Relaxed surfaces of Cd2ZnBeTe4 (I-4)

Miller indices refer to the conventional cell with roughly a = 6.2 Å, c = 12.3 Å. A slab's termination, or an adsorbate's site, needn't be the most stable one. Unless it was free, the lattice is the bulk crystal's, which may come from another functional.

A (110) slab (3 Be, 6 Cd, 12 Te and 3 Zn atoms), relaxed in r2SCAN with the first 8 atoms held:
24
Lattice="7.542 0 0 -2.3499 7.1665 0 0 0 25.7722" pbc="T T F"
Te 0.07 2.814 11.615
Cd 0 0 11.838
Zn 2.596 3.583 11.838
Te 2.54 6.223 12.061
Te 3.756 2.467 13.943
Be 3.771 0 14.05
Cd -1.175 3.583 14.05
Te -0.928 6.412 14.157
Te 2.596 6.436 7.036
Te -0.232 2.727 7.472
Cd 2.252 3.851 7.929
Zn 7.147 0.196 7.971
Te -1.152 6.051 9.528
Cd 1.495 7.125 9.548
Be -1.159 3.563 9.572
Te 4.037 2.79 9.766
Te 2.701 6.361 15.982
Zn -2.319 7.127 16.339
Cd 2.667 3.557 16.352
Te -0.022 2.633 16.475
Be 6.01 3.788 17.918
Cd 3.404 0.26 17.967
Te -1.331 6.094 18.556
Te 3.975 2.873 18.759

A (110) slab (6 Be, 12 Cd, 24 Te and 6 Zn atoms), relaxed in r2SCAN:
48
Lattice="8.8496 0 0 0 12.2151 0 0 0 27.6545" pbc="T T F"
Te 6.215 1.993 7.085
Te 2.25 7.989 7.088
Cd 7.743 0.095 7.989
Zn 0.953 6.198 8.037
Te 4.227 10.683 9.038
Be 2.546 8.947 9.226
Be 6.244 2.901 9.254
Te 8.688 4.359 9.29
Te 4.654 4.725 9.28
Te 0.191 10.523 9.522
Cd 2.386 3.377 9.934
Cd 6.476 9.434 9.94
Te 6.651 1.604 11.352
Te 2.378 7.699 11.362
Cd 4.425 12.03 11.491
Cd 0.12 6.025 11.584
Zn 4.409 5.971 11.563
Zn 8.721 12.167 11.584
Te 2.091 1.424 11.87
Te 6.568 7.514 11.914
Te 4.155 4.445 13.737
Te 8.61 10.556 13.721
Be 2.198 2.93 13.817
Cd 6.61 3.033 13.829
Be 6.652 9.038 13.838
Cd 2.239 9.141 13.826
Te 0.24 4.449 13.934
Te 4.694 10.552 13.918
Te 2.281 1.406 15.74
Te 6.759 7.532 15.785
Zn 0.129 6.059 16.071
Zn 4.441 12.079 16.091
Cd 8.729 12.132 16.07
Cd 4.425 5.923 16.163
Te 6.472 1.591 16.292
Te 2.199 7.712 16.303
Cd 2.374 3.327 17.714
Cd 6.464 9.484 17.721
Te 8.658 4.415 18.132
Be 6.304 2.839 18.429
Be 2.606 9.009 18.4
Te 0.162 10.467 18.365
Te 4.196 10.832 18.375
Te 4.623 4.575 18.616
Zn 7.897 0.091 19.617
Cd 1.106 6.203 19.666
Te 6.6 1.881 20.567
Te 2.635 8.1 20.569

A (102) slab (5 Be, 10 Cd, 20 Te and 5 Zn atoms), relaxed in r2SCAN with the first 8 atoms held:
40
Lattice="6.2576 0 0 0 17.4883 0 0 0 23.4477" pbc="T T F"
Te 1.646 4.427 11.561
Te 1.331 17.34 11.57
Cd 3.129 2.027 11.676
Be 3.129 6.399 11.676
Te 1.798 8.479 11.684
Zn 3.129 10.771 11.676
Cd 3.129 15.143 11.676
Te 1.483 12.837 11.887
Te 1.272 4.316 7.048
Te 1.541 8.991 7.026
Te 1.714 12.921 7.101
Te 1.264 17.236 7.356
Cd 2.669 6.587 7.788
Cd 2.694 2.073 7.857
Be 2.704 10.895 7.852
Zn 2.706 15.166 7.893
Zn 0.076 4.269 9.387
Cd 0.047 8.639 9.409
Te 4.49 10.845 9.422
Cd 0.078 13.004 9.395
Te 4.79 15.376 9.408
Be 0.004 17.37 9.441
Te 4.949 1.979 9.493
Te 4.658 6.335 9.705
Te 4.518 6.357 13.711
Te 4.818 10.906 13.745
Cd 0.049 4.156 13.938
Be 0.017 12.911 13.925
Te 4.936 15.001 13.872
Zn 0.043 17.28 13.926
Te 4.62 1.868 14.045
Cd 0.095 8.521 13.987
Be 2.712 1.985 15.457
Zn 2.691 6.224 15.529
Cd 2.689 10.656 15.526
Cd 2.686 15.105 15.499
Te 1.501 0.043 16.104
Te 1.14 12.888 16.088
Te 1.668 3.975 16.25
Te 1.494 8.319 16.43

A (001) slab (3 Be, 6 Cd, 12 Te and 3 Zn atoms), relaxed in r2SCAN with the first 14 atoms held:
24
Lattice="6.2576 0 0 0 6.2576 0 0 0 32.7026" pbc="T T F"
Te 4.612 1.331 11.703
Te 1.646 4.927 11.703
Zn 0 0 13.298
Cd 3.129 3.129 13.298
Te 1.331 1.646 14.892
Te 4.927 4.612 14.892
Cd 3.129 0 16.351
Be 0 3.129 16.351
Te 4.775 1.798 17.811
Te 1.483 4.46 17.811
Cd 0 0 19.405
Zn 3.129 3.129 19.405
Te 1.798 1.483 20.999
Te 4.46 4.775 20.999
Cd 0 0 8.457
Te 2.013 1.659 8.702
Te 4.245 4.598 8.702
Be 3.129 0 10.223
Cd 0 3.129 10.202
Be 3.129 0 22.472
Cd 0 3.129 22.493
Te 4.374 1.541 24.019
Te 1.883 4.717 24.019
Zn 0 0 24.154

A (103) slab (6 Be, 12 Cd, 24 Te and 6 Zn atoms), relaxed in r2SCAN with the first 18 atoms held:
48
Lattice="11.6274 0 0 3.3677 12.0537 0 0 0 24.6185" pbc="T T F"
Te 11.601 5.123 10.603
Te 13.285 11.15 10.603
Cd 1.524 2.823 11.131
Cd 3.208 8.85 11.131
Te 4.212 3.611 11.486
Te 5.896 9.638 11.486
Be 5.654 1.669 11.984
Be 7.338 7.696 11.984
Te 7.976 2.402 12.398
Te 9.66 8.429 12.398
Zn 9.784 0.515 12.837
Zn 11.468 6.542 12.837
Te 0.511 1.566 13.447
Te 2.195 7.593 13.447
Cd 3.97 5.388 13.69
Cd 5.654 11.415 13.69
Te 4.866 0.507 14.016
Te 6.55 6.534 14.016
Te 4.884 3.805 6.91
Te 9.38 2.327 7.949
Te 11.172 8.399 7.898
Cd 6.597 2.128 8.078
Cd 8.934 7.235 8.672
Te 1.41 1.196 8.778
Te 3.148 7.179 8.863
Be 10.729 0.773 9.115
Zn 4.447 4.9 9.127
Be 12.497 6.796 9.116
Zn 6.396 11.671 9.939
Te 5.577 0.202 9.976
Te 7.038 6.091 10.109
Cd 8.975 3.942 10.222
Cd 10.688 10.034 10.235
Cd 8.101 4.146 14.627
Cd 9.759 10.259 14.598
Te 10.879 4.903 14.84
Be 14.221 9.47 14.855
Te 12.45 11.081 14.96
Be 0.951 2.808 15.611
Zn 6.48 8.474 15.718
Zn 4.995 2.434 15.786
Te 3.026 4.036 15.978
Te 4.555 10.108 15.993
Cd 9.836 6.942 16.186
Cd 9.397 1.346 16.693
Te 7.172 3.013 17.014
Te 8.641 9.158 17.021
Te 11.836 1.925 17.621
